Relaxed structures from a DFT study of O on Te's site beside a vacancy of Te in the same plane in free-standing monolayer 2H-MoTe2

They can include metastable forms and reference structures, such as a clean host or a free molecule. Learned potentials proposed many of the starting structures, and made any amorphous part.

A slab (Mo36OTe70, charge +2), relaxed in r2SCAN+rVV10:
107
Lattice="21.2375 0 0 -10.6187 18.3922 0 0 0 20" pbc="T T F"
Te 0.172 1.911 7.927
Te -8.645 17.224 8.134
Te 3.615 2.045 8.262
Te 17.518 1.981 8.278
Te -3.495 8.198 8.303
Te -0.028 8.199 8.286
Te 5.186 17.294 8.285
Te -5.222 17.353 8.338
Te 14.101 2.038 8.363
Te 7.095 2.075 8.393
Te 10.614 2.073 8.419
Te 5.268 5.14 8.386
Te 8.841 5.136 8.407
Te 12.405 5.134 8.418
Te 3.508 8.157 8.409
Te 7.063 8.177 8.424
Te 10.616 8.18 8.42
Te 14.17 8.191 8.399
Te -5.296 11.219 8.397
Te -1.756 11.24 8.408
Te 1.775 11.221 8.414
Te 5.312 11.228 8.403
Te 8.843 11.242 8.408
Te 12.382 11.234 8.384
Te -7.036 14.25 8.366
Te -3.505 14.291 8.379
Te 0.008 14.299 8.397
Te 3.528 14.273 8.41
Te 7.081 14.323 8.385
Te 10.617 14.313 8.353
Te -1.744 17.373 8.385
Te 1.743 17.37 8.413
Te 8.871 17.492 8.367
Te 1.595 5.068 8.467
Te 16.046 5.166 8.467
Mo -10.21 18.352 9.94
Mo 19.613 1.503 9.957
Mo 1.726 2.783 10.034
Te -1.745 4.296 10.122
Mo -8.823 15.358 10.114
Mo 8.875 15.381 10.139
Mo 6.807 18.324 10.127
Mo -7.063 18.385 10.067
Mo 7.103 0.009 10.17
Mo 10.605 0.016 10.203
Mo 15.85 3.033 10.17
Mo 5.261 3.078 10.155
Mo 8.841 3.103 10.205
Mo 12.411 3.078 10.209
Mo 3.487 6.115 10.185
Mo 7.052 6.121 10.206
Mo 10.617 6.136 10.214
Mo 14.179 6.183 10.199
Mo -3.29 6.356 10.167
Mo -0.26 6.375 10.155
Mo -1.758 9.145 10.186
Mo -5.253 9.164 10.191
Mo 1.707 9.152 10.197
Mo 5.278 9.194 10.211
Mo 8.845 9.206 10.211
Mo 12.402 9.216 10.203
Mo 3.551 12.235 10.206
Mo 14.156 12.235 10.182
Mo -3.537 12.258 10.189
Mo 0.011 12.26 10.201
Mo 7.075 12.284 10.195
Mo 10.631 12.291 10.18
Mo -5.287 15.32 10.154
Mo -1.76 15.33 10.191
Mo 1.766 15.318 10.201
Mo 5.306 15.346 10.182
Mo 3.552 18.389 10.187
O 0.245 1.775 10.934
Te 1.541 4.942 11.8
Te 8.96 17.607 11.763
Te 3.475 2.007 11.929
Te 17.687 2.01 11.923
Te 16.077 5.147 11.887
Te -7.076 14.312 11.939
Te 10.634 14.376 11.938
Te -5.311 17.385 11.923
Te 14.151 2.035 12.019
Te 7.042 2.061 11.964
Te 10.611 2.068 11.997
Te 5.241 5.097 11.984
Te 8.832 5.128 12.014
Te 12.42 5.133 12.002
Te 3.491 8.131 11.991
Te 7.06 8.172 12
Te 10.623 8.188 12.003
Te 14.181 8.194 11.999
Te -5.304 11.23 11.98
Te -1.765 11.231 11.978
Te 1.771 11.214 11.991
Te 5.32 11.238 12.009
Te 8.856 11.269 11.987
Te 12.383 11.26 11.996
Te -3.54 14.311 11.978
Te -0.002 14.304 12
Te 3.546 14.29 11.986
Te 7.121 14.366 11.961
Te 5.249 17.328 12.05
Te -8.767 17.388 11.952
Te -1.778 17.377 11.994
Te 1.76 17.376 11.985
Te -3.49 8.178 12.058
Te -0.034 8.15 12.073

A slab (Mo36OTe70, charge +2, net moment 2 μB), relaxed in r2SCAN+rVV10:
107
Lattice="21.2375 0 0 -10.6187 18.3922 0 0 0 20" pbc="T T F"
Te -0.002 1.991 7.93
Te 3.532 2.068 8.341
Te 17.738 2.052 8.3
Te -1.785 5.069 8.281
Te 1.752 5.111 8.277
Te -3.565 8.163 8.344
Te 0.019 8.169 8.318
Te -8.863 17.352 8.344
Te 7.078 2.059 8.433
Te 14.201 2.071 8.441
Te 5.294 5.127 8.421
Te 15.929 5.147 8.365
Te 14.153 8.177 8.448
Te -5.318 11.238 8.425
Te -1.76 11.234 8.426
Te 1.787 11.235 8.426
Te -7.078 14.301 8.426
Te -3.533 14.306 8.424
Te 0.015 14.313 8.441
Te 7.089 14.301 8.449
Te 10.611 14.289 8.411
Te -5.298 17.374 8.38
Te -1.753 17.385 8.443
Te 5.326 17.378 8.409
Te 8.862 17.371 8.365
Te 10.633 2.065 8.457
Te 8.843 5.121 8.473
Te 12.388 5.12 8.454
Te 3.534 8.149 8.456
Te 7.072 8.169 8.469
Te 10.609 8.176 8.473
Te 5.312 11.231 8.469
Te 8.845 11.231 8.469
Te 12.379 11.232 8.451
Te 3.559 14.307 8.456
Te 1.794 17.385 8.453
Mo 0.018 0.21 10.037
Mo -1.522 2.942 9.951
Mo 1.536 2.99 9.977
Mo -0.054 6.086 10.035
Mo 3.507 0.016 10.131
Mo -3.48 6.122 10.098
Mo -1.769 9.105 10.148
Mo 7.055 0.004 10.215
Mo 10.638 0.02 10.245
Mo 14.213 0.023 10.229
Mo 17.748 0.053 10.159
Mo 5.262 3.088 10.194
Mo 12.424 3.081 10.246
Mo 16.055 3.131 10.163
Mo 3.457 6.05 10.202
Mo 14.187 6.126 10.234
Mo -5.276 9.183 10.216
Mo 1.726 9.168 10.207
Mo 0.024 12.248 10.223
Mo -3.547 12.251 10.217
Mo 10.622 12.277 10.249
Mo 14.154 12.26 10.233
Mo -1.773 15.329 10.229
Mo 1.788 15.331 10.244
Mo 12.361 15.341 10.191
Mo -5.309 15.353 10.208
Mo 5.339 15.359 10.238
Mo 8.884 15.36 10.209
Mo 8.839 3.07 10.252
Mo 7.041 6.122 10.26
Mo 10.627 6.136 10.268
Mo 5.3 9.179 10.262
Mo 8.837 9.192 10.274
Mo 12.391 9.197 10.258
Mo 3.532 12.253 10.252
Mo 7.085 12.265 10.262
O -0.014 2.051 10.942
Te 3.337 2.084 11.88
Te 17.978 2.182 11.873
Te 1.515 4.94 11.892
Te -0.051 8.029 11.94
Te -8.925 17.483 11.911
Te 8.952 17.512 11.924
Te 7.018 2.049 12.012
Te 10.638 2.06 12.042
Te 14.28 2.094 11.991
Te 5.225 5.082 12.028
Te 16.06 5.127 11.972
Te -3.483 8.085 11.971
Te 3.479 8.106 12.003
Te 14.193 8.171 12.029
Te -5.298 11.227 12.021
Te -1.764 11.166 11.97
Te 1.755 11.198 12.032
Te 12.396 11.252 12.048
Te -7.093 14.343 12
Te -3.551 14.304 12.013
Te 0.001 14.297 12.024
Te 3.565 14.319 12.038
Te 7.117 14.35 12.03
Te 10.629 14.346 12.028
Te -5.371 17.411 11.987
Te -1.78 17.384 12.018
Te 1.81 17.393 12.029
Te 5.393 17.433 12.01
Te 8.833 5.106 12.053
Te 12.426 5.111 12.05
Te 7.056 8.158 12.07
Te 10.624 8.177 12.067
Te 5.3 11.235 12.054
Te 8.855 11.252 12.06

A slab (Mo36OTe70, charge +2), relaxed in r2SCAN+rVV10:
107
Lattice="21.2375 0 0 -10.6187 18.3922 0 0 0 20" pbc="T T F"
Te -0.006 2.008 7.914
Te -1.788 5.058 8.12
Te 3.535 2.063 8.336
Te 17.733 2.06 8.286
Te 1.723 5.118 8.294
Te 0.014 8.144 8.347
Te 7.075 2.062 8.438
Te 14.189 2.059 8.434
Te 5.286 5.131 8.438
Te 15.959 5.146 8.387
Te -3.551 8.136 8.372
Te 14.155 8.169 8.444
Te -5.31 11.231 8.443
Te -1.76 11.24 8.41
Te -7.082 14.295 8.435
Te -3.535 14.306 8.436
Te 10.614 14.293 8.426
Te -8.871 17.363 8.354
Te -5.295 17.375 8.397
Te 5.33 17.383 8.413
Te 8.867 17.373 8.366
Te 10.632 2.065 8.47
Te 8.842 5.118 8.491
Te 12.391 5.12 8.46
Te 3.536 8.145 8.453
Te 7.067 8.173 8.491
Te 10.615 8.177 8.495
Te 1.78 11.231 8.45
Te 5.313 11.229 8.488
Te 8.845 11.229 8.49
Te 12.377 11.231 8.469
Te 0.02 14.314 8.454
Te 3.559 14.303 8.471
Te 7.084 14.306 8.467
Te -1.755 17.379 8.452
Te 1.789 17.383 8.46
Mo -1.541 3.035 9.895
Mo -0.003 0.238 10.03
Mo 1.539 2.984 9.967
Mo -0.177 6.011 10.02
Mo 3.502 0.019 10.138
Mo -3.349 6.044 10.08
Mo -1.767 9.138 10.15
Mo 7.065 0.014 10.226
Mo 14.211 0.015 10.235
Mo 17.758 0.068 10.15
Mo 5.255 3.082 10.201
Mo 16.037 3.11 10.153
Mo 3.443 6.065 10.207
Mo 14.189 6.133 10.235
Mo -5.293 9.165 10.221
Mo 1.749 9.15 10.214
Mo -3.524 12.248 10.225
Mo -0.002 12.25 10.234
Mo 14.154 12.252 10.247
Mo -5.319 15.348 10.22
Mo -1.77 15.322 10.241
Mo 12.367 15.349 10.202
Mo 8.885 15.363 10.22
Mo 10.632 0.017 10.255
Mo 8.834 3.058 10.265
Mo 12.434 3.083 10.252
Mo 7.043 6.125 10.276
Mo 10.632 6.133 10.283
Mo 5.281 9.175 10.28
Mo 8.838 9.188 10.295
Mo 12.413 9.193 10.275
Mo 3.536 12.251 10.27
Mo 7.087 12.269 10.281
Mo 10.62 12.282 10.268
Mo 1.794 15.337 10.258
Mo 5.329 15.372 10.251
O -0.036 2.106 10.911
Te 3.326 2.089 11.884
Te 18 2.233 11.854
Te 1.452 4.927 11.877
Te 16.115 5.117 11.949
Te -0.072 7.986 11.918
Te -8.943 17.505 11.913
Te 8.949 17.535 11.931
Te 7.009 2.052 12.028
Te 14.285 2.087 11.998
Te 5.208 5.082 12.033
Te -3.455 8.039 11.951
Te 3.468 8.095 12.033
Te -5.285 11.213 12.025
Te -1.764 11.164 11.995
Te 1.743 11.187 12.035
Te -7.096 14.339 12.016
Te -3.555 14.302 12.023
Te 0.005 14.297 12.036
Te 7.113 14.363 12.043
Te 10.631 14.359 12.042
Te -5.372 17.415 11.991
Te -1.782 17.38 12.031
Te 1.809 17.398 12.041
Te 5.408 17.455 12.014
Te 10.644 2.06 12.05
Te 8.833 5.1 12.066
Te 12.442 5.109 12.062
Te 7.048 8.158 12.086
Te 10.634 8.174 12.081
Te 14.206 8.155 12.054
Te 5.3 11.234 12.073
Te 8.855 11.252 12.08
Te 12.398 11.251 12.064
Te 3.566 14.32 12.054

A slab (Mo36OTe70), relaxed in r2SCAN+rVV10:
107
Lattice="21.2375 0 0 -10.6187 18.3922 0 0 0 20" pbc="T T F"
Te -0.013 2.01 7.916
Te -1.79 5.062 8.124
Te 3.53 2.066 8.33
Te 17.734 2.061 8.285
Te 1.725 5.114 8.294
Te 0.012 8.141 8.334
Te -8.873 17.36 8.349
Te 7.075 2.063 8.438
Te 14.182 2.063 8.432
Te 5.285 5.129 8.439
Te 15.948 5.143 8.369
Te -3.555 8.138 8.356
Te 14.142 8.172 8.445
Te -5.318 11.226 8.43
Te -1.764 11.24 8.405
Te 1.783 11.227 8.444
Te -7.087 14.295 8.425
Te -3.536 14.305 8.427
Te 0.016 14.309 8.442
Te 10.607 14.282 8.427
Te -5.3 17.371 8.385
Te -1.758 17.382 8.443
Te 5.326 17.378 8.418
Te 8.863 17.37 8.362
Te 10.626 2.062 8.466
Te 8.836 5.121 8.492
Te 12.386 5.121 8.465
Te 3.535 8.147 8.458
Te 7.069 8.171 8.498
Te 10.604 8.172 8.496
Te 5.311 11.225 8.492
Te 8.837 11.226 8.494
Te 12.375 11.228 8.469
Te 3.555 14.303 8.472
Te 7.085 14.3 8.466
Te 1.787 17.382 8.454
Mo -1.548 3.039 9.898
Mo -0.006 0.228 10.022
Mo 1.536 2.979 9.966
Mo -0.168 6.016 10.014
Mo 3.504 0.023 10.125
Mo 17.76 0.071 10.146
Mo 16.041 3.112 10.143
Mo -3.375 6.047 10.06
Mo -1.766 9.13 10.135
Mo 7.055 0.007 10.213
Mo 10.631 0.012 10.245
Mo 14.204 0.022 10.227
Mo 5.248 3.077 10.194
Mo 12.422 3.079 10.247
Mo 3.443 6.064 10.205
Mo 14.198 6.131 10.226
Mo 1.734 9.145 10.206
Mo -5.289 9.158 10.206
Mo -3.539 12.244 10.21
Mo 0.001 12.245 10.221
Mo -7.078 12.258 10.236
Mo -5.322 15.343 10.204
Mo -1.768 15.326 10.226
Mo 1.779 15.335 10.248
Mo 12.36 15.345 10.191
Mo 5.336 15.36 10.247
Mo 8.882 15.365 10.215
Mo 8.836 3.065 10.26
Mo 7.037 6.121 10.278
Mo 10.624 6.129 10.283
Mo 5.284 9.171 10.281
Mo 8.838 9.189 10.298
Mo 12.394 9.19 10.27
Mo 3.534 12.249 10.265
Mo 7.079 12.268 10.282
Mo 10.615 12.271 10.265
O -0.04 2.098 10.903
Te 3.325 2.084 11.877
Te 17.993 2.228 11.85
Te 1.457 4.927 11.868
Te 16.112 5.116 11.938
Te -3.455 8.037 11.933
Te -0.08 7.986 11.91
Te -8.94 17.5 11.896
Te 8.945 17.533 11.923
Te 7.009 2.046 12.01
Te 10.638 2.052 12.04
Te 14.282 2.092 11.984
Te 5.203 5.075 12.026
Te 12.444 5.108 12.048
Te 3.46 8.097 12.022
Te 14.204 8.158 12.034
Te -5.287 11.206 12.008
Te -1.772 11.162 11.971
Te 1.738 11.184 12.022
Te -7.098 14.341 12
Te -3.555 14.3 11.999
Te -0.005 14.292 12.021
Te 3.556 14.322 12.039
Te 7.114 14.362 12.039
Te 10.628 14.353 12.029
Te -5.377 17.407 11.974
Te -1.788 17.378 12.014
Te 1.806 17.395 12.028
Te 5.403 17.452 11.999
Te 8.828 5.098 12.064
Te 7.048 8.155 12.084
Te 10.63 8.17 12.081
Te 5.292 11.232 12.069
Te 8.851 11.253 12.078
Te 12.402 11.25 12.052

A slab (Mo36OTe70, net moment 2 μB), relaxed in r2SCAN+rVV10:
107
Lattice="21.2375 0 0 -10.6187 18.3922 0 0 0 20" pbc="T T F"
Te 0.062 1.959 7.906
Te 17.711 2.034 8.268
Te -1.788 5.058 8.341
Te 1.746 5.085 8.335
Te 0.014 8.206 8.319
Te -8.841 17.327 8.34
Te 3.544 2.057 8.36
Te 15.925 5.146 8.39
Te -3.568 8.18 8.372
Te -7.077 14.289 8.446
Te -3.53 14.31 8.449
Te 10.608 14.276 8.433
Te -5.288 17.366 8.406
Te 5.321 17.371 8.43
Te 8.852 17.352 8.371
Te 7.081 2.057 8.46
Te 10.631 2.06 8.486
Te 14.197 2.07 8.477
Te 5.29 5.12 8.453
Te 8.836 5.116 8.51
Te 12.381 5.118 8.48
Te 3.519 8.145 8.489
Te 7.061 8.167 8.506
Te 10.602 8.17 8.504
Te 14.146 8.172 8.482
Te -5.319 11.239 8.45
Te -1.767 11.249 8.451
Te 1.782 11.245 8.462
Te 5.305 11.225 8.495
Te 8.833 11.223 8.503
Te 12.376 11.227 8.479
Te 0.016 14.317 8.464
Te 3.551 14.307 8.49
Te 7.077 14.292 8.467
Te -1.752 17.383 8.473
Te 1.789 17.386 8.474
Mo -1.555 2.845 9.913
Mo 0.03 0.171 10.011
Mo 1.555 2.929 10.009
Mo 3.512 0.004 10.143
Mo -3.498 6.143 10.118
Mo -0.073 6.174 10.051
Mo 7.059 0.006 10.24
Mo 14.209 0.008 10.249
Mo 17.739 0.078 10.157
Mo 5.265 3.075 10.22
Mo 16.074 3.125 10.178
Mo 3.462 6.049 10.228
Mo -1.768 9.125 10.174
Mo -5.281 9.188 10.241
Mo 1.705 9.174 10.233
Mo -3.553 12.26 10.24
Mo 0.012 12.263 10.249
Mo -5.313 15.342 10.228
Mo 8.872 15.343 10.219
Mo 12.364 15.336 10.203
Mo 10.64 0.015 10.271
Mo 8.841 3.059 10.281
Mo 12.413 3.087 10.272
Mo 7.035 6.121 10.291
Mo 10.625 6.132 10.298
Mo 14.183 6.113 10.258
Mo 5.284 9.181 10.292
Mo 8.834 9.183 10.304
Mo 12.381 9.196 10.285
Mo 3.539 12.252 10.28
Mo 7.07 12.267 10.287
Mo 10.616 12.268 10.271
Mo 14.155 12.255 10.256
Mo -1.764 15.325 10.254
Mo 1.777 15.342 10.27
Mo 5.339 15.355 10.26
O -0.004 1.991 10.929
Te 3.351 2.063 11.908
Te 17.989 2.19 11.924
Te 1.495 4.934 11.881
Te -8.931 17.477 11.916
Te 8.95 17.517 11.91
Te 7.018 2.044 12.039
Te 14.288 2.093 11.995
Te 16.065 5.121 11.99
Te -3.485 8.1 11.992
Te -0.065 8.058 11.991
Te 3.458 8.102 12.025
Te 14.188 8.166 12.046
Te -5.3 11.231 12.043
Te -1.773 11.182 11.993
Te 1.749 11.206 12.049
Te -7.1 14.34 12.016
Te -3.552 14.31 12.033
Te 10.623 14.346 12.036
Te -5.373 17.403 12
Te -1.781 17.381 12.039
Te 5.408 17.44 12.018
Te 10.639 2.053 12.068
Te 5.219 5.074 12.053
Te 8.827 5.1 12.076
Te 12.423 5.108 12.078
Te 7.044 8.158 12.093
Te 10.619 8.172 12.094
Te 5.295 11.233 12.084
Te 8.846 11.25 12.079
Te 12.392 11.252 12.068
Te 0.001 14.303 12.053
Te 3.561 14.324 12.054
Te 7.114 14.352 12.051
Te 1.812 17.397 12.056

A slab (Mo36OTe70, net moment 4 μB), relaxed in r2SCAN+rVV10:
107
Lattice="21.2375 0 0 -10.6187 18.3922 0 0 0 20" pbc="T T F"
Te 0.085 1.96 7.911
Te 17.699 2.045 8.322
Te 1.804 5.055 8.29
Te 0.004 8.229 8.332
Te -3.568 8.257 8.309
Te 3.569 2.043 8.368
Te -1.79 5.093 8.448
Te 5.312 5.111 8.445
Te 15.873 5.096 8.359
Te 10.611 14.281 8.443
Te -8.83 17.324 8.351
Te -5.274 17.358 8.413
Te 5.329 17.372 8.448
Te 8.863 17.358 8.376
Te 7.096 2.047 8.457
Te 14.165 2.047 8.458
Te 10.627 2.051 8.486
Te 8.836 5.112 8.498
Te 12.368 5.116 8.476
Te 3.518 8.14 8.492
Te 7.064 8.168 8.497
Te 10.6 8.174 8.498
Te 14.143 8.181 8.465
Te 5.307 11.226 8.498
Te 8.833 11.228 8.499
Te 12.375 11.237 8.477
Te -5.321 11.254 8.464
Te -1.76 11.261 8.462
Te 1.787 11.257 8.457
Te -7.073 14.296 8.452
Te -3.524 14.314 8.455
Te 0.021 14.321 8.473
Te 3.555 14.308 8.492
Te 7.081 14.299 8.477
Te -1.746 17.378 8.476
Te 1.791 17.379 8.482
Mo -1.483 2.818 9.936
Mo 0.043 0.168 10.022
Mo 1.591 2.933 10.017
Mo 0.076 6.147 10.037
Mo 17.596 6.261 10.075
Mo 7.072 0.003 10.246
Mo 17.758 0.069 10.173
Mo 5.292 3.07 10.22
Mo 15.984 3.091 10.204
Mo 3.476 6.017 10.219
Mo 14.18 6.123 10.24
Mo -1.796 9.147 10.191
Mo -5.278 9.175 10.23
Mo 1.709 9.196 10.227
Mo -3.544 12.275 10.248
Mo -5.305 15.339 10.238
Mo 12.37 15.338 10.213
Mo 8.879 15.355 10.229
Mo -7.09 18.386 10.152
Mo 10.64 0.01 10.277
Mo 14.203 0.017 10.258
Mo 8.846 3.061 10.279
Mo 12.413 3.076 10.269
Mo 7.047 6.121 10.284
Mo 10.613 6.13 10.29
Mo 5.293 9.175 10.285
Mo 8.834 9.188 10.298
Mo 12.386 9.2 10.276
Mo 0.024 12.269 10.256
Mo 3.54 12.255 10.283
Mo 7.076 12.267 10.289
Mo 10.613 12.266 10.274
Mo 14.145 12.265 10.262
Mo -1.762 15.329 10.264
Mo 1.786 15.34 10.279
Mo 5.336 15.351 10.269
O 0.046 1.982 10.965
Te 3.384 2.055 11.91
Te 17.957 2.203 11.913
Te 1.553 4.914 11.922
Te -8.916 17.478 11.928
Te 8.968 17.52 11.929
Te 7.035 2.042 12.044
Te 14.236 2.071 12.031
Te 5.238 5.072 12.049
Te 16.034 5.122 11.992
Te -0.049 8.05 11.968
Te -3.499 8.12 12.026
Te 3.459 8.09 12.004
Te 14.188 8.167 12.036
Te -5.303 11.226 12.034
Te -1.765 11.199 12.003
Te -7.096 14.341 12.028
Te -3.547 14.313 12.048
Te 10.626 14.343 12.042
Te -5.357 17.399 12.01
Te 5.409 17.437 12.023
Te 10.636 2.053 12.068
Te 8.829 5.101 12.077
Te 12.419 5.116 12.062
Te 7.049 8.157 12.089
Te 10.619 8.174 12.084
Te 1.757 11.208 12.058
Te 5.298 11.226 12.08
Te 8.846 11.247 12.082
Te 12.388 11.249 12.07
Te 0.008 14.305 12.061
Te 3.564 14.319 12.066
Te 7.118 14.35 12.057
Te -1.775 17.38 12.051
Te 1.811 17.392 12.064

A slab (Mo36OTe70, charge +1, net moment 1 μB), relaxed in r2SCAN+rVV10:
107
Lattice="21.2375 0 0 -10.6187 18.3922 0 0 0 20" pbc="T T F"
Te -0.002 1.987 7.934
Te 3.527 2.066 8.344
Te 17.736 2.051 8.297
Te -1.788 5.066 8.288
Te 1.75 5.111 8.285
Te -3.567 8.164 8.348
Te 0.018 8.165 8.321
Te -8.864 17.35 8.344
Te 7.076 2.059 8.433
Te 14.198 2.068 8.449
Te 5.294 5.124 8.424
Te 15.928 5.143 8.363
Te -5.319 11.237 8.425
Te -1.765 11.232 8.427
Te 1.784 11.234 8.432
Te -7.083 14.297 8.426
Te -3.535 14.305 8.428
Te 0.015 14.309 8.438
Te 7.086 14.299 8.446
Te 10.611 14.284 8.413
Te -5.299 17.371 8.387
Te -1.756 17.381 8.446
Te 1.79 17.384 8.449
Te 5.325 17.373 8.408
Te 8.857 17.366 8.369
Te 10.631 2.06 8.457
Te 8.84 5.117 8.476
Te 12.386 5.119 8.453
Te 3.531 8.147 8.458
Te 7.07 8.17 8.47
Te 10.608 8.172 8.47
Te 14.149 8.173 8.452
Te 5.312 11.226 8.465
Te 8.841 11.227 8.471
Te 12.378 11.231 8.452
Te 3.554 14.304 8.462
Mo 0.017 0.204 10.037
Mo -1.526 2.934 9.951
Mo 1.533 2.988 9.981
Mo -0.06 6.085 10.041
Mo 3.501 0.016 10.131
Mo -3.486 6.12 10.098
Mo -1.767 9.101 10.15
Mo 7.054 0.01 10.214
Mo 10.637 0.015 10.243
Mo 14.212 0.011 10.227
Mo 17.742 0.059 10.157
Mo 5.257 3.083 10.194
Mo 12.416 3.086 10.245
Mo 16.061 3.13 10.162
Mo 3.46 6.048 10.203
Mo 14.19 6.117 10.232
Mo -5.281 9.183 10.216
Mo 1.724 9.164 10.208
Mo -3.551 12.249 10.216
Mo 0.015 12.249 10.222
Mo 10.618 12.271 10.247
Mo 14.156 12.256 10.232
Mo -5.318 15.344 10.208
Mo -1.766 15.322 10.228
Mo 1.778 15.336 10.243
Mo 12.359 15.343 10.19
Mo 5.341 15.356 10.236
Mo 8.882 15.351 10.207
Mo 8.839 3.063 10.251
Mo 7.039 6.126 10.259
Mo 10.626 6.135 10.267
Mo 5.296 9.178 10.261
Mo 8.839 9.185 10.272
Mo 12.384 9.197 10.257
Mo 3.541 12.245 10.25
Mo 7.078 12.266 10.259
O -0.015 2.044 10.942
Te 3.335 2.08 11.881
Te 17.977 2.18 11.878
Te 1.518 4.942 11.891
Te -0.051 8.03 11.943
Te -8.927 17.48 11.911
Te 8.946 17.505 11.917
Te 7.017 2.049 12.011
Te 10.636 2.054 12.04
Te 14.277 2.09 11.98
Te 5.228 5.08 12.025
Te 8.831 5.103 12.047
Te 12.423 5.111 12.049
Te 16.06 5.122 11.973
Te -3.487 8.085 11.967
Te 3.478 8.105 12.001
Te 14.187 8.168 12.023
Te -5.3 11.226 12.02
Te -1.768 11.165 11.968
Te 1.754 11.2 12.024
Te 12.394 11.251 12.044
Te -7.098 14.338 11.999
Te -3.552 14.304 12.008
Te 0.001 14.295 12.025
Te 3.56 14.317 12.028
Te 7.114 14.347 12.028
Te 10.628 14.34 12.024
Te -5.372 17.407 11.981
Te -1.783 17.38 12.013
Te 1.807 17.392 12.029
Te 5.392 17.428 12.007
Te 7.055 8.16 12.066
Te 10.622 8.173 12.066
Te 5.301 11.231 12.054
Te 8.85 11.248 12.053

A slab (Mo36OTe70, charge +1, net moment 1 μB), relaxed in r2SCAN+rVV10:
107
Lattice="21.2375 0 0 -10.6187 18.3922 0 0 0 20" pbc="T T F"
Te 0.213 1.952 7.911
Te -8.647 17.239 8.157
Te 3.655 2.027 8.309
Te 17.495 2.03 8.279
Te -5.205 17.332 8.348
Te 5.184 17.317 8.316
Te 14.087 2.043 8.435
Te 7.114 2.053 8.409
Te 10.599 2.052 8.436
Te 1.755 5.043 8.399
Te 5.306 5.138 8.426
Te 15.882 5.145 8.374
Te -3.55 8.11 8.41
Te 0.016 8.131 8.36
Te 10.597 8.192 8.443
Te -5.305 11.218 8.406
Te 1.779 11.215 8.438
Te 5.314 11.239 8.444
Te 12.372 11.246 8.417
Te 8.839 11.261 8.448
Te -7.038 14.254 8.397
Te -3.502 14.261 8.402
Te 0.005 14.268 8.425
Te 10.609 14.338 8.372
Te 7.08 14.35 8.408
Te -1.742 17.347 8.423
Te 1.729 17.355 8.43
Te 8.873 17.539 8.377
Te 8.838 5.129 8.458
Te 12.358 5.128 8.455
Te 3.525 8.159 8.48
Te 7.069 8.188 8.454
Te 14.144 8.196 8.469
Te -1.762 11.169 8.471
Te 3.527 14.282 8.452
Mo 0.407 0.03 9.942
Mo 19.617 1.587 9.921
Te -1.744 4.425 9.891
Mo 1.75 2.854 10.039
Mo 17.434 0.004 10.133
Mo -8.832 15.375 10.131
Mo -7.031 18.349 10.084
Mo 10.608 0.006 10.232
Mo 5.319 3.069 10.185
Mo 8.841 3.068 10.238
Mo 12.347 3.071 10.242
Mo 15.853 3.157 10.187
Mo 3.509 6.071 10.232
Mo 7.058 6.142 10.246
Mo 14.153 6.128 10.238
Mo 17.572 6.139 10.221
Mo 0.071 6.228 10.213
Mo -1.756 9.049 10.219
Mo -5.281 9.216 10.234
Mo 1.724 9.181 10.248
Mo 8.84 9.213 10.247
Mo 12.352 9.229 10.238
Mo -3.563 12.238 10.218
Mo 0.023 12.237 10.234
Mo 3.543 12.235 10.241
Mo 14.163 12.233 10.208
Mo 7.072 12.315 10.226
Mo 10.628 12.324 10.206
Mo -5.271 15.316 10.176
Mo -1.761 15.294 10.217
Mo 1.745 15.318 10.231
Mo 5.315 15.37 10.209
Mo 8.873 15.42 10.153
Mo -3.52 18.388 10.194
Mo 3.524 18.353 10.213
Mo 10.602 6.161 10.251
Mo 5.31 9.205 10.254
O 0.24 1.848 10.914
Te 8.965 17.669 11.752
Te 3.502 1.987 11.912
Te 17.751 2.115 11.887
Te 1.669 4.875 11.929
Te -7.082 14.324 11.949
Te 7.057 2.033 12.006
Te 10.597 2.042 12.044
Te 14.152 2.039 11.998
Te 5.283 5.082 12.023
Te 8.831 5.115 12.037
Te 12.369 5.123 12.036
Te -3.543 8.116 12.036
Te 3.513 8.134 12.017
Te 7.072 8.184 12.049
Te 14.149 8.199 12.006
Te -5.316 11.244 12.033
Te -1.776 11.165 11.978
Te 1.775 11.225 12.043
Te 5.326 11.26 12.041
Te 8.855 11.295 12.009
Te 12.373 11.282 12.02
Te -3.541 14.287 12.006
Te -0.007 14.28 12.032
Te 3.548 14.308 12.005
Te 7.128 14.404 11.985
Te 10.625 14.414 11.959
Te -8.776 17.413 11.955
Te -5.302 17.366 11.955
Te -1.779 17.351 12.009
Te 1.749 17.364 12.025
Te 15.906 5.107 12.055
Te -0.001 8.118 12.089
Te 10.604 8.202 12.051
Te 5.266 17.368 12.06
